Relaxed point defects in SnS (Pnma)

Each is one defect in a periodic cell, named by the atoms that it adds and removes. Nearby atoms may have rearranged, and its site needn't be the most stable one. Unless it was free, the lattice is the bulk crystal's, which may come from another functional.

One S vacancy (S23Sn24, charge +2), loosely relaxed in r2SCAN+rVV10:
47
Lattice="0 -3.956 -8.889 0 -11.8679 0 -11.1759 0 -4.4445" pbc="T T T"
Sn -9.743 -10.891 -12.749
Sn -9.755 -6.907 -12.741
Sn -9.833 -14.843 -12.607
S -9.558 -8.932 -10.995
S -9.58 -12.864 -10.867
S -9.546 -5.011 -10.903
Sn -6.978 -12.913 -10.465
Sn -6.906 -8.929 -10.528
Sn -6.961 -4.991 -10.462
Sn -1.461 -12.707 -9.256
Sn -1.398 -5.127 -9.263
S -4.007 -8.83 -9.075
S -4.03 -12.85 -9.016
S -3.955 -4.854 -9.022
S -7.144 -10.925 -8.756
S -7.193 -6.99 -8.744
S -7.177 -3.039 -8.689
Sn -9.734 -10.876 -8.298
Sn -9.832 -6.957 -8.222
Sn -9.796 -2.968 -8.223
Sn -4.311 -10.832 -7.316
Sn -4.345 -6.891 -7.307
Sn -4.222 -2.929 -7.206
S -1.605 -10.948 -7.052
S -1.646 -6.792 -6.935
S -1.535 -2.92 -6.742
S -9.528 -12.85 -6.503
S -9.537 -8.967 -6.483
S -9.555 -5.004 -6.459
Sn -6.928 -12.921 -6.111
Sn -6.948 -8.92 -6.108
Sn -6.931 -4.994 -6.065
Sn -1.241 -8.891 -5.322
Sn -1.329 -12.809 -5.055
Sn -1.353 -4.937 -4.985
S -3.97 -12.799 -4.68
S -3.875 -8.795 -4.74
S -3.951 -4.889 -4.553
S -7.088 -10.939 -4.321
S -7.156 -7.004 -4.291
S -7.172 -3.017 -4.311
Sn -4.648 -10.792 -3.178
Sn -4.206 -6.911 -2.852
Sn -4.217 -2.891 -2.817
S -1.581 -6.956 -2.306
S -1.584 -2.909 -2.323
Sn -1.36 -4.959 -0.608

One S vacancy (S23Sn24, charge -2), relaxed in r2SCAN+rVV10:
47
Lattice="0 -3.956 -8.889 0 -11.8679 0 -11.1759 0 -4.4445" pbc="T T T"
Sn -9.857 -14.744 -12.752
Sn -9.877 -10.871 -12.664
Sn -10.277 -6.718 -12.659
S -9.569 -4.858 -10.974
S -9.57 -12.88 -10.937
S -9.604 -9.061 -10.778
Sn -7.017 -8.954 -10.561
Sn -6.934 -4.961 -10.624
Sn -6.839 -12.949 -10.542
S -3.864 -12.881 -8.987
S -3.955 -8.797 -9.018
S -3.839 -4.899 -8.891
S -7.187 -6.963 -8.818
S -7.191 -3.046 -8.792
S -7.113 -10.953 -8.73
Sn -9.717 -10.88 -8.415
Sn -9.786 -6.904 -8.31
Sn -9.803 -2.959 -8.282
Sn -4.171 -10.873 -7.306
Sn -4.147 -6.88 -7.201
Sn -4.209 -2.927 -7.189
S -1.605 -10.814 -6.775
S -1.638 -2.944 -6.736
S -9.533 -8.928 -6.586
S -1.54 -6.977 -6.607
S -9.522 -12.933 -6.475
S -9.549 -4.968 -6.536
Sn -6.936 -8.938 -6.107
Sn -6.924 -12.933 -6.033
Sn -6.936 -4.948 -6.012
Sn -1.353 -12.864 -5.041
Sn -1.307 -4.943 -4.888
Sn -1.456 -8.99 -4.84
S -3.94 -12.701 -4.551
S -3.961 -4.85 -4.559
S -4.038 -8.802 -4.544
S -7.223 -10.898 -4.333
S -7.236 -6.979 -4.308
S -7.166 -3.017 -4.279
Sn -4.185 -6.816 -2.753
Sn -4.261 -2.852 -2.838
Sn -4.139 -10.772 -2.735
S -1.629 -6.721 -2.505
S -1.614 -2.843 -2.433
Sn -1.593 -9.805 -1.457
Sn -1.366 -4.896 -0.721
Sn -1.235 -0.865 -0.649

One S vacancy (S23Sn24, charge +1, atomic moments summing to 0.5 μB), relaxed in r2SCAN+rVV10:
47
Lattice="0 -3.956 -8.889 0 -11.8679 0 -11.1759 0 -4.4445" pbc="T T T"
Sn -9.795 -10.904 -12.739
Sn -9.839 -6.892 -12.722
Sn -9.798 -14.845 -12.604
S -9.596 -8.943 -10.964
S -9.577 -12.876 -10.867
S -9.544 -4.993 -10.897
Sn -6.961 -12.907 -10.456
Sn -6.941 -8.928 -10.53
Sn -6.944 -5 -10.454
S -3.999 -8.802 -9.082
S -4.015 -12.84 -8.988
S -3.926 -4.879 -8.989
S -7.142 -10.919 -8.751
S -7.201 -6.995 -8.732
S -7.176 -3.041 -8.683
Sn -9.741 -10.876 -8.312
Sn -9.834 -6.945 -8.229
Sn -9.803 -2.972 -8.225
Sn -4.221 -10.82 -7.291
Sn -4.239 -6.896 -7.257
Sn -4.233 -2.948 -7.217
S -1.577 -10.859 -7.006
S -1.621 -6.888 -6.8
S -1.553 -2.937 -6.802
S -9.546 -12.854 -6.498
S -9.543 -8.966 -6.512
S -9.569 -5.003 -6.458
Sn -6.937 -12.918 -6.086
Sn -6.922 -8.927 -6.083
Sn -6.945 -4.991 -6.035
Sn -1.247 -8.932 -5.204
Sn -1.346 -12.819 -5.099
Sn -1.358 -4.969 -4.992
S -3.984 -12.773 -4.69
S -3.912 -8.836 -4.635
S -3.961 -4.894 -4.537
S -7.096 -10.938 -4.296
S -7.181 -7.012 -4.276
S -7.211 -3.007 -4.296
Sn -4.548 -10.826 -3.062
Sn -4.203 -6.922 -2.815
Sn -4.193 -2.885 -2.822
S -1.583 -2.837 -2.413
S -1.592 -6.966 -2.332
Sn -1.405 -0.775 -0.759
Sn -1.476 -9.06 -0.621
Sn -1.373 -4.941 -0.616

One S vacancy (S23Sn24, charge -1, atomic moments summing to 0.5 μB), loosely relaxed in r2SCAN+rVV10:
47
Lattice="0 -3.956 -8.889 0 -11.8679 0 -11.1759 0 -4.4445" pbc="T T T"
Sn -9.841 -14.818 -12.736
Sn -9.883 -10.905 -12.732
Sn -9.948 -6.858 -12.713
S -9.597 -12.889 -10.961
S -9.553 -4.954 -10.96
S -9.62 -8.982 -10.915
Sn -6.893 -12.947 -10.585
Sn -6.898 -4.963 -10.579
Sn -6.985 -8.945 -10.548
S -3.974 -8.808 -9.007
S -3.812 -4.883 -8.954
S -4.009 -12.782 -8.896
S -7.157 -10.932 -8.789
S -7.199 -6.977 -8.779
S -7.195 -3.038 -8.785
Sn -9.764 -10.891 -8.382
Sn -9.807 -6.932 -8.307
Sn -9.798 -2.974 -8.322
Sn -4.215 -10.794 -7.202
Sn -4.183 -6.874 -7.216
Sn -4.22 -2.957 -7.203
S -1.613 -10.84 -6.836
S -1.623 -2.978 -6.778
S -1.598 -6.952 -6.709
S -9.531 -12.898 -6.558
S -9.588 -8.964 -6.571
S -9.574 -4.976 -6.539
Sn -6.918 -12.893 -6.055
Sn -6.963 -8.953 -6.091
Sn -6.966 -4.97 -6.058
Sn -1.356 -12.872 -5.048
Sn -1.381 -8.939 -5.001
Sn -1.356 -4.97 -4.975
S -3.924 -12.672 -4.466
S -3.987 -8.828 -4.524
S -3.982 -4.858 -4.537
S -7.219 -10.917 -4.308
S -7.239 -6.993 -4.321
S -7.223 -2.997 -4.323
Sn -4.232 -6.852 -2.803
Sn -4.213 -2.848 -2.787
Sn -3.975 -10.708 -2.584
S -1.642 -6.89 -2.396
S -1.598 -2.95 -2.424
Sn -1.605 -9.287 -1.026
Sn -1.179 -0.887 -0.817
Sn -1.373 -4.964 -0.626

One Sn vacancy (S24Sn23, charge -2), relaxed in r2SCAN+rVV10:
47
Lattice="0 -3.956 -8.889 0 -11.8679 0 -11.1759 0 -4.4445" pbc="T T T"
Sn -9.827 -10.962 -12.619
Sn -9.82 -6.876 -12.617
S -9.625 -12.854 -10.888
S -9.544 -8.938 -10.892
S -9.61 -5.036 -10.877
Sn -7.097 -12.915 -10.607
Sn -7.09 -4.988 -10.583
Sn -6.938 -8.94 -10.481
S -3.958 -12.79 -9.038
S -3.96 -8.834 -9.013
S -3.947 -4.875 -9.022
S -7.204 -3.024 -8.801
S -7.159 -10.949 -8.741
S -7.178 -6.988 -8.735
Sn -9.793 -10.894 -8.295
Sn -9.816 -6.949 -8.292
Sn -9.801 -2.94 -8.322
Sn -4.236 -10.842 -7.279
Sn -4.259 -6.858 -7.271
Sn -4.22 -2.912 -7.259
S -1.597 -2.938 -6.867
S -1.602 -10.835 -6.801
S -1.616 -6.898 -6.82
S -9.557 -12.885 -6.521
S -9.505 -8.955 -6.5
S -9.579 -4.961 -6.549
Sn -6.986 -4.983 -6.069
Sn -6.951 -12.843 -6.027
Sn -6.944 -8.99 -6.044
Sn -1.296 -12.863 -5.085
Sn -1.316 -4.93 -5.1
Sn -1.346 -8.903 -5.016
S -3.936 -12.811 -4.596
S -3.964 -8.806 -4.584
S -3.972 -4.863 -4.581
S -7.085 -10.935 -4.308
S -7.2 -6.977 -4.299
S -7.197 -3.033 -4.297
Sn -4.417 -10.833 -2.916
Sn -4.245 -6.86 -2.815
Sn -4.25 -2.903 -2.819
S -1.659 -10.833 -2.393
S -1.613 -6.895 -2.38
S -1.626 -2.918 -2.364
Sn -1.324 -8.928 -0.62
Sn -1.316 -4.933 -0.632
Sn -1.31 -0.94 -0.619

One Sn vacancy (S24Sn23, charge -1, atomic moments summing to 0.7 μB), loosely relaxed in r2SCAN+rVV10:
47
Lattice="0 -3.956 -8.889 0 -11.8679 0 -11.1759 0 -4.4445" pbc="T T T"
Sn -9.833 -10.953 -12.604
Sn -9.829 -6.879 -12.599
S -9.627 -12.827 -10.856
S -9.549 -8.929 -10.882
S -9.609 -5.046 -10.856
Sn -7.098 -12.911 -10.589
Sn -7.081 -4.981 -10.57
Sn -6.933 -8.94 -10.466
S -3.968 -12.796 -9.056
S -3.964 -8.842 -9.034
S -3.956 -4.884 -9.035
S -7.193 -3.012 -8.79
S -7.149 -10.943 -8.723
S -7.162 -6.979 -8.716
Sn -9.788 -10.889 -8.306
Sn -9.797 -6.935 -8.309
Sn -9.8 -2.932 -8.327
Sn -4.228 -10.848 -7.292
Sn -4.243 -6.868 -7.283
Sn -4.217 -2.915 -7.276
S -1.598 -2.939 -6.875
S -1.598 -10.836 -6.803
S -1.608 -6.907 -6.833
S -9.584 -4.96 -6.555
S -9.573 -12.865 -6.532
S -9.526 -8.939 -6.509
Sn -6.978 -12.845 -6.004
Sn -6.967 -8.99 -6.021
Sn -6.982 -4.984 -6.046
Sn -1.308 -12.864 -5.092
Sn -1.328 -4.933 -5.107
Sn -1.347 -8.902 -5.024
S -3.938 -12.814 -4.611
S -3.959 -8.815 -4.602
S -3.982 -4.869 -4.597
S -7.124 -10.934 -4.28
S -7.196 -6.977 -4.28
S -7.196 -3.025 -4.28
Sn -4.386 -10.831 -2.928
Sn -4.225 -6.865 -2.826
Sn -4.235 -2.905 -2.825
S -1.64 -10.85 -2.4
S -1.606 -6.906 -2.399
S -1.618 -2.927 -2.371
Sn -1.329 -8.937 -0.623
Sn -1.319 -4.939 -0.647
Sn -1.317 -0.95 -0.615

One interstitial S atom (S25Sn24, charge -2), relaxed in r2SCAN+rVV10:
49
Lattice="0 -3.956 -8.889 0 -11.8679 0 -11.1759 0 -4.4445" pbc="T T T"
Sn -9.898 -14.822 -12.815
Sn -9.809 -10.83 -12.749
S -9.545 -4.977 -11.081
S -9.556 -12.872 -11.008
S -9.494 -8.913 -10.968
Sn -6.928 -12.827 -10.575
Sn -6.859 -8.921 -10.58
Sn -6.942 -5.021 -10.559
Sn -1.403 -12.689 -9.287
Sn -1.449 -5.028 -9.333
S -3.91 -8.797 -9.102
S -4.12 -5.336 -9.041
S -3.937 -12.342 -8.87
S -7.185 -3.003 -8.872
S -6.823 -10.87 -8.787
S -7.227 -7.007 -8.8
Sn -9.615 -10.903 -8.377
Sn -9.856 -6.94 -8.323
Sn -9.825 -2.957 -8.32
Sn -4.099 -2.973 -7.715
Sn -4.188 -10.578 -7.163
Sn -4.246 -7.013 -7.191
S -1.661 -6.903 -6.984
S -1.589 -3.247 -7.017
S -1.533 -10.732 -6.887
S -9.546 -8.93 -6.567
S -9.495 -4.945 -6.571
S -9.404 -12.924 -6.547
Sn -6.799 -12.926 -6.211
Sn -6.952 -8.895 -6.188
Sn -6.858 -4.999 -6.137
Sn -1.369 -5.034 -5.164
Sn -1.346 -12.829 -5.065
Sn -1.257 -8.941 -4.956
S -3.942 -12.74 -4.575
S -3.938 -4.96 -4.646
S -7.252 -10.922 -4.481
S -3.843 -8.882 -4.376
S -7.188 -6.975 -4.362
S -7.112 -3.026 -4.401
Sn -9.74 -2.942 -3.986
S -0.958 -10.996 -3.323
Sn -4.713 -10.859 -2.96
Sn -4.163 -2.97 -2.869
Sn -4.17 -6.852 -2.733
S -1.579 -2.966 -2.523
S -1.566 -6.892 -2.317
S -2.776 -10.796 -1.166
Sn -1.306 -4.857 -0.619

One interstitial S atom (S25Sn24, charge -1, atomic moments summing to 0.6 μB), relaxed in r2SCAN+rVV10:
49
Lattice="0 -3.956 -8.889 0 -11.8679 0 -11.1759 0 -4.4445" pbc="T T T"
Sn -9.806 -10.844 -12.753
S -9.558 -4.948 -11.078
S -9.564 -12.885 -10.976
S -9.494 -8.905 -10.988
Sn -6.93 -12.872 -10.568
Sn -6.854 -8.904 -10.614
Sn -6.94 -4.99 -10.551
Sn -1.423 -12.787 -9.262
Sn -1.442 -4.971 -9.306
S -3.939 -8.833 -9.071
S -4.119 -5.006 -8.957
S -3.979 -12.713 -8.775
S -6.823 -10.887 -8.807
S -7.21 -6.987 -8.832
S -7.208 -3.012 -8.826
Sn -9.489 -10.866 -8.446
Sn -9.837 -6.923 -8.317
Sn -9.822 -2.957 -8.317
Sn -4.297 -6.937 -7.266
Sn -4.208 -10.733 -7.182
Sn -4.239 -2.993 -7.2
S -1.701 -6.836 -7.054
S -1.673 -3.173 -7.036
S -1.555 -10.796 -6.915
S -9.416 -12.869 -6.593
S -9.487 -8.926 -6.611
S -9.528 -4.962 -6.541
Sn -6.85 -12.914 -6.193
Sn -6.905 -8.884 -6.174
Sn -6.911 -5.006 -6.104
Sn -1.363 -5.02 -5.206
Sn -1.291 -12.866 -5.092
Sn -1.286 -8.903 -5.054
S -3.892 -12.758 -4.553
S -3.951 -4.951 -4.565
S -7.276 -10.911 -4.485
S -3.891 -8.867 -4.499
S -7.136 -3.014 -4.38
S -7.189 -6.994 -4.334
Sn -9.754 -2.925 -3.975
Sn -9.888 -10.852 -3.932
S -0.826 -10.945 -3.41
Sn -4.727 -10.838 -3.001
Sn -4.148 -6.908 -2.751
Sn -4.141 -2.944 -2.811
S -1.582 -2.941 -2.401
S -1.576 -6.952 -2.27
S -2.526 -10.791 -1.646
Sn -1.324 -4.901 -0.578

One interstitial Sn atom (S24Sn25, charge +4), loosely relaxed in r2SCAN+rVV10:
49
Lattice="0 -3.956 -8.889 0 -11.8679 0 -11.1759 0 -4.4445" pbc="T T T"
Sn -9.793 -6.938 -12.755
Sn -9.968 -14.815 -12.679
Sn -9.867 -10.911 -12.696
S -9.602 -4.942 -10.997
S -9.608 -8.97 -10.946
S -9.64 -12.915 -10.837
Sn -6.986 -8.93 -10.606
Sn -7.037 -4.988 -10.642
Sn -7.302 -12.966 -10.007
S -3.969 -4.706 -9.249
S -4.027 -12.788 -9.063
S -4.007 -8.888 -9.026
S -7.22 -6.949 -8.864
S -7.187 -10.935 -8.662
S -7.214 -3.133 -8.625
Sn -9.881 -6.845 -8.349
Sn -9.904 -10.917 -8.238
Sn -9.98 -3.036 -8.061
Sn -4.204 -6.873 -7.307
Sn -4.197 -2.868 -7.316
Sn -4.218 -10.833 -7.216
S -1.591 -6.814 -6.988
S -1.595 -10.896 -6.857
S -1.596 -2.897 -6.864
S -9.701 -8.87 -6.615
Sn -7.177 -8.837 -6.521
S -9.534 -12.887 -6.422
S -9.552 -5.058 -6.418
Sn -6.874 -13 -6.074
Sn -6.915 -4.98 -6.079
Sn -1.212 -8.886 -5.235
Sn -1.34 -4.925 -5.131
Sn -1.366 -12.874 -5.036
S -3.958 -8.495 -4.99
S -3.966 -4.822 -4.585
S -4.006 -12.828 -4.457
S -7.29 -10.826 -4.546
S -7.208 -7.118 -4.413
S -7.153 -3.074 -4.245
Sn -5.768 -9.206 -3.441
Sn -4.047 -6.657 -2.765
Sn -4.225 -2.981 -2.757
Sn -3.903 -11.219 -2.498
S -1.482 -10.765 -2.427
S -1.55 -6.85 -2.381
S -1.576 -2.952 -2.328
Sn -1.401 -8.825 -0.568
Sn -1.254 -1.014 -0.606
Sn -1.348 -4.934 -0.547

One interstitial Sn atom (S24Sn25, charge +2), loosely relaxed in r2SCAN+rVV10:
49
Lattice="0 -3.956 -8.889 0 -11.8679 0 -11.1759 0 -4.4445" pbc="T T T"
Sn -9.838 -10.888 -12.761
Sn -9.807 -6.944 -12.717
Sn -10.047 -14.886 -12.562
S -9.558 -8.953 -10.992
S -9.621 -12.859 -10.91
S -9.655 -5.085 -10.789
Sn -6.947 -8.975 -10.612
Sn -7.054 -4.972 -10.626
Sn -7.112 -12.85 -10.275
Sn -1.343 -8.871 -9.418
S -3.936 -4.719 -9.176
S -4.049 -12.744 -8.997
S -3.979 -8.856 -8.93
S -7.239 -3.031 -8.761
S -7.258 -7.086 -8.709
S -7.188 -10.838 -8.635
Sn -9.902 -10.933 -8.255
Sn -9.944 -6.888 -8.268
Sn -9.908 -3.002 -8.246
Sn -4.25 -2.872 -7.283
Sn -4.178 -10.824 -7.152
Sn -4.11 -6.843 -7.211
S -1.487 -6.721 -7.043
S -1.584 -10.891 -6.812
S -1.633 -2.888 -6.804
Sn -7.169 -8.79 -6.737
S -9.584 -12.91 -6.534
S -9.67 -8.998 -6.464
S -9.568 -4.974 -6.522
Sn -6.919 -4.985 -6.131
Sn -6.97 -13.011 -6.049
Sn -1.087 -8.85 -5.22
Sn -1.359 -4.904 -5.106
Sn -1.372 -12.863 -4.996
S -3.622 -8.339 -4.942
S -3.972 -4.787 -4.573
S -3.997 -12.821 -4.439
S -7.247 -6.892 -4.389
S -7.179 -3.1 -4.302
S -7.493 -11.448 -4.054
Sn -5.896 -9.381 -4.096
Sn -4.08 -6.739 -2.843
Sn -4.23 -2.952 -2.723
Sn -4.01 -11.109 -2.466
S -1.531 -10.702 -2.47
S -1.548 -6.838 -2.323
S -1.597 -2.957 -2.312
Sn -1.416 -8.829 -0.563
Sn -1.258 -0.988 -0.629

One interstitial Sn atom (S24Sn25, charge +3, atomic moments summing to 0.7 μB), loosely relaxed in r2SCAN+rVV10:
49
Lattice="0 -3.956 -8.889 0 -11.8679 0 -11.1759 0 -4.4445" pbc="T T T"
Sn -9.779 -6.93 -12.754
Sn -9.939 -14.801 -12.704
Sn -9.889 -10.911 -12.696
S -9.595 -8.962 -10.953
S -9.585 -4.927 -11.006
S -9.71 -12.921 -10.858
Sn -6.989 -8.952 -10.597
Sn -7.023 -4.965 -10.593
Sn -7.335 -12.995 -10.006
S -3.953 -4.746 -9.223
S -4.027 -12.785 -9.054
S -3.999 -8.891 -9.023
S -7.223 -6.959 -8.864
S -7.225 -10.924 -8.625
S -7.263 -3.168 -8.546
Sn -9.884 -6.857 -8.345
Sn -9.913 -10.906 -8.242
Sn -9.988 -3.048 -8.061
Sn -4.198 -6.877 -7.28
Sn -4.217 -2.878 -7.319
Sn -4.221 -10.825 -7.199
S -1.549 -6.792 -7.017
S -1.604 -10.9 -6.855
S -1.616 -2.904 -6.873
S -9.683 -8.872 -6.611
Sn -7.146 -8.861 -6.506
S -9.546 -12.892 -6.429
S -9.569 -5.067 -6.42
Sn -6.887 -12.971 -6.063
Sn -6.915 -4.999 -6.089
Sn -1.219 -8.871 -5.232
Sn -1.326 -4.919 -5.155
S -3.856 -8.49 -5.092
Sn -1.36 -12.878 -5.048
S -3.951 -4.824 -4.602
S -4.002 -12.843 -4.483
S -7.28 -10.81 -4.511
S -7.268 -7.08 -4.41
S -7.143 -3.08 -4.256
Sn -5.714 -9.105 -3.438
Sn -4.027 -6.647 -2.762
Sn -4.228 -2.977 -2.775
Sn -3.94 -11.224 -2.499
S -1.493 -10.771 -2.443
S -1.531 -6.862 -2.378
S -1.581 -2.966 -2.32
Sn -1.405 -8.851 -0.574
Sn -1.257 -1.008 -0.607
Sn -1.346 -4.939 -0.541

One interstitial Sn atom (S24Sn25, charge +1, atomic moments summing to 0.6 μB), relaxed in r2SCAN+rVV10:
49
Lattice="0 -3.956 -8.889 0 -11.8679 0 -11.1759 0 -4.4445" pbc="T T T"
Sn -9.82 -10.908 -12.764
Sn -9.839 -6.916 -12.725
Sn -10.125 -14.876 -12.58
S -9.573 -8.937 -10.994
S -9.625 -12.886 -10.921
S -9.66 -5.037 -10.845
Sn -6.965 -8.923 -10.736
Sn -7 -4.919 -10.713
Sn -7.079 -12.83 -10.337
Sn -1.396 -12.812 -9.44
Sn -1.339 -8.892 -9.378
S -3.94 -4.777 -9.087
S -4.027 -12.78 -8.968
S -3.957 -8.865 -8.867
S -7.266 -6.946 -8.897
S -7.23 -3.062 -8.796
S -7.138 -10.746 -8.632
Sn -9.823 -10.869 -8.283
Sn -9.902 -6.875 -8.321
Sn -9.866 -3.007 -8.318
Sn -4.25 -2.907 -7.225
Sn -4.166 -10.862 -7.129
Sn -4.143 -6.886 -7.097
S -1.485 -6.762 -6.958
Sn -7.017 -8.69 -6.908
S -1.579 -10.896 -6.769
S -1.648 -2.899 -6.759
S -9.596 -12.915 -6.6
S -9.547 -8.918 -6.529
S -9.572 -4.982 -6.544
Sn -7.021 -13.008 -6.13
Sn -6.949 -5.023 -6.119
Sn -1.085 -8.846 -5.175
Sn -1.35 -4.919 -5.05
Sn -1.37 -12.858 -4.94
S -3.622 -8.363 -4.81
S -3.975 -4.816 -4.536
S -3.986 -12.853 -4.42
S -7.23 -6.867 -4.254
S -7.204 -3.091 -4.32
S -7.616 -11.446 -4.174
Sn -5.971 -9.452 -4.22
Sn -4.12 -6.761 -2.765
Sn -4.23 -2.96 -2.692
Sn -4.082 -11.129 -2.431
S -1.546 -10.758 -2.411
S -1.571 -6.848 -2.282
S -1.608 -2.971 -2.272
Sn -1.287 -0.998 -0.594

S in place of one Sn atom (S25Sn23, charge +2), relaxed in r2SCAN+rVV10:
48
Lattice="0 -3.956 -8.889 0 -11.8679 0 -11.1759 0 -4.4445" pbc="T T T"
S -9.367 -14.871 -12.335
S -9.527 -13.237 -11.052
S -9.6 -8.907 -11.059
S -9.504 -4.694 -11.146
Sn -6.982 -8.947 -10.541
Sn -6.708 -12.962 -10.337
Sn -6.634 -4.987 -10.273
S -4.045 -12.778 -9.055
S -4.02 -8.811 -9.05
S -4.04 -4.867 -9.01
S -7.247 -10.94 -8.764
S -7.263 -7.018 -8.709
S -7.212 -3.038 -8.561
Sn -9.86 -10.903 -8.309
Sn -9.894 -6.931 -8.209
Sn -9.91 -2.991 -8.15
Sn -4.253 -10.812 -7.272
Sn -4.228 -6.887 -7.239
Sn -4.231 -2.895 -7.248
S -1.632 -10.842 -6.881
S -1.625 -6.861 -6.868
S -1.645 -2.917 -6.911
S -9.628 -8.964 -6.549
S -9.652 -12.865 -6.446
S -9.561 -5.047 -6.36
Sn -7.029 -12.988 -6.156
Sn -7.003 -8.939 -6.082
Sn -6.883 -5.025 -6.047
Sn -1.412 -12.842 -5.135
Sn -1.355 -8.886 -5.127
Sn -1.414 -4.904 -5.105
S -4.011 -12.773 -4.611
S -3.985 -8.829 -4.628
S -4.029 -4.863 -4.613
S -7.202 -7.041 -4.279
S -7.195 -3.016 -4.335
S -7.335 -10.96 -4.172
Sn -9.812 -6.858 -3.968
Sn -9.804 -2.983 -4.014
Sn -4.146 -10.819 -2.857
Sn -4.223 -6.87 -2.859
Sn -4.22 -2.911 -2.851
S -1.591 -10.827 -2.443
S -1.611 -6.861 -2.433
S -1.615 -2.922 -2.394
Sn -1.354 -8.879 -0.654
Sn -1.426 -4.934 -0.625
Sn -1.359 -0.956 -0.631

S in place of one Sn atom (S25Sn23, charge +1, atomic moments summing to 0.7 μB), relaxed in r2SCAN+rVV10:
48
Lattice="0 -3.956 -8.889 0 -11.8679 0 -11.1759 0 -4.4445" pbc="T T T"
S -9.751 -14.874 -12.114
S -9.591 -8.902 -11.061
S -9.533 -4.723 -10.999
S -9.613 -13.248 -10.87
Sn -6.98 -8.946 -10.548
Sn -6.832 -12.99 -10.384
Sn -6.779 -4.952 -10.42
S -4.056 -12.804 -9.081
S -4.006 -8.819 -9.081
S -4.034 -4.847 -9.069
S -7.231 -10.964 -8.775
S -7.251 -6.963 -8.793
S -7.197 -3.089 -8.621
Sn -9.881 -10.892 -8.233
Sn -9.868 -6.956 -8.171
Sn -9.861 -2.989 -8.108
Sn -4.234 -10.832 -7.319
Sn -4.241 -6.86 -7.31
Sn -4.31 -2.9 -7.287
S -1.612 -10.85 -6.875
S -1.618 -6.851 -6.886
S -1.726 -2.934 -6.89
S -9.545 -8.966 -6.514
S -9.595 -12.848 -6.431
S -9.553 -5.077 -6.295
Sn -6.943 -12.85 -6.079
Sn -6.87 -8.989 -6.07
Sn -6.866 -5.014 -5.987
Sn -1.393 -12.86 -5.135
Sn -1.339 -8.88 -5.137
Sn -1.424 -4.916 -5.109
S -3.968 -12.814 -4.651
S -3.945 -8.78 -4.678
S -4.039 -4.885 -4.592
S -6.953 -10.927 -4.359
S -7.163 -7.063 -4.251
S -7.18 -2.99 -4.3
Sn -9.768 -6.876 -3.962
Sn -9.786 -2.963 -3.982
Sn -4.315 -10.8 -3.021
Sn -4.23 -6.883 -2.848
Sn -4.212 -2.91 -2.841
S -1.621 -10.817 -2.483
S -1.614 -6.874 -2.406
S -1.603 -2.918 -2.387
Sn -1.374 -8.93 -0.67
Sn -1.371 -0.905 -0.657
Sn -1.409 -4.932 -0.616

Sn in place of one S atom (S23Sn25, charge -2), relaxed in r2SCAN+rVV10:
48
Lattice="0 -3.956 -8.889 0 -11.8679 0 -11.1759 0 -4.4445" pbc="T T T"
Sn -9.83 -14.804 -12.781
Sn -9.848 -6.923 -12.704
Sn -9.933 -10.887 -12.62
S -9.519 -12.922 -10.961
S -9.548 -4.936 -11.004
S -9.584 -8.935 -10.832
Sn -6.896 -4.968 -10.562
Sn -6.872 -12.907 -10.532
Sn -6.967 -8.965 -10.502
Sn -1.34 -5.052 -9.42
S -3.998 -4.912 -9.053
S -3.968 -12.741 -9.032
S -3.978 -8.838 -9.012
S -7.188 -6.968 -8.788
S -7.197 -3.036 -8.798
S -7.036 -10.969 -8.71
Sn -9.815 -6.922 -8.281
Sn -9.833 -2.986 -8.278
Sn -9.812 -10.877 -8.195
Sn -4.292 -10.819 -7.277
Sn -4.2 -6.863 -7.263
Sn -4.21 -2.924 -7.307
S -1.628 -2.947 -6.956
S -1.604 -6.889 -6.896
S -1.593 -10.835 -6.685
S -9.495 -12.966 -6.478
S -9.488 -8.874 -6.483
S -9.552 -4.977 -6.5
Sn -6.906 -12.94 -6.094
Sn -6.89 -8.909 -6.072
Sn -6.932 -5.009 -6.035
Sn -1.341 -4.939 -5.191
Sn -1.433 -12.834 -4.976
Sn -1.461 -8.915 -4.909
S -4.051 -12.852 -4.595
S -3.974 -4.874 -4.633
S -4.088 -8.807 -4.55
S -7.219 -10.941 -4.381
S -7.207 -6.973 -4.291
S -7.175 -3.065 -4.283
Sn -4.266 -10.86 -2.804
Sn -4.26 -6.845 -2.829
Sn -4.235 -2.954 -2.832
Sn -1.42 -10.861 -2.516
S -1.633 -6.811 -2.398
S -1.621 -3.01 -2.388
Sn -1.338 -8.78 -0.573
Sn -1.364 -4.938 -0.622

Sn in place of one S atom (S23Sn25, charge -1, atomic moments summing to 0.6 μB), relaxed in r2SCAN+rVV10:
48
Lattice="0 -3.956 -8.889 0 -11.8679 0 -11.1759 0 -4.4445" pbc="T T T"
Sn -9.836 -14.8 -12.751
Sn -9.851 -6.939 -12.652
Sn -9.91 -10.875 -12.604
S -9.548 -4.937 -10.988
S -9.559 -12.9 -10.926
S -9.609 -8.961 -10.763
Sn -6.908 -4.97 -10.552
Sn -6.909 -12.911 -10.515
Sn -6.979 -8.943 -10.493
S -3.92 -4.905 -9.061
S -3.942 -12.752 -9.03
S -3.981 -8.832 -9.037
S -7.186 -6.953 -8.775
S -7.187 -3.044 -8.778
S -7.111 -10.955 -8.687
Sn -9.815 -6.906 -8.272
Sn -9.821 -2.991 -8.269
Sn -9.771 -10.878 -8.205
Sn -4.279 -10.823 -7.298
Sn -4.204 -6.853 -7.29
Sn -4.206 -2.936 -7.319
S -1.594 -6.933 -6.851
S -1.608 -2.941 -6.9
S -1.609 -10.826 -6.729
S -9.505 -12.958 -6.476
S -9.506 -8.884 -6.496
S -9.552 -4.969 -6.489
Sn -6.917 -12.944 -6.072
Sn -6.905 -8.91 -6.059
Sn -6.937 -5.006 -6.013
Sn -1.342 -4.953 -5.148
Sn -1.45 -12.857 -5.019
Sn -1.483 -8.914 -4.947
S -4.065 -12.861 -4.651
S -4.092 -8.786 -4.602
S -3.973 -4.88 -4.617
S -7.221 -10.934 -4.368
S -7.208 -6.979 -4.266
S -7.175 -3.06 -4.26
Sn -4.284 -10.853 -2.932
Sn -4.264 -6.845 -2.828
Sn -4.236 -2.945 -2.837
Sn -1.428 -10.855 -2.501
S -1.621 -6.82 -2.422
S -1.604 -3.011 -2.42
Sn -1.303 -8.737 -0.597
Sn -1.364 -4.942 -0.641
Sn -1.26 -1.138 -0.584
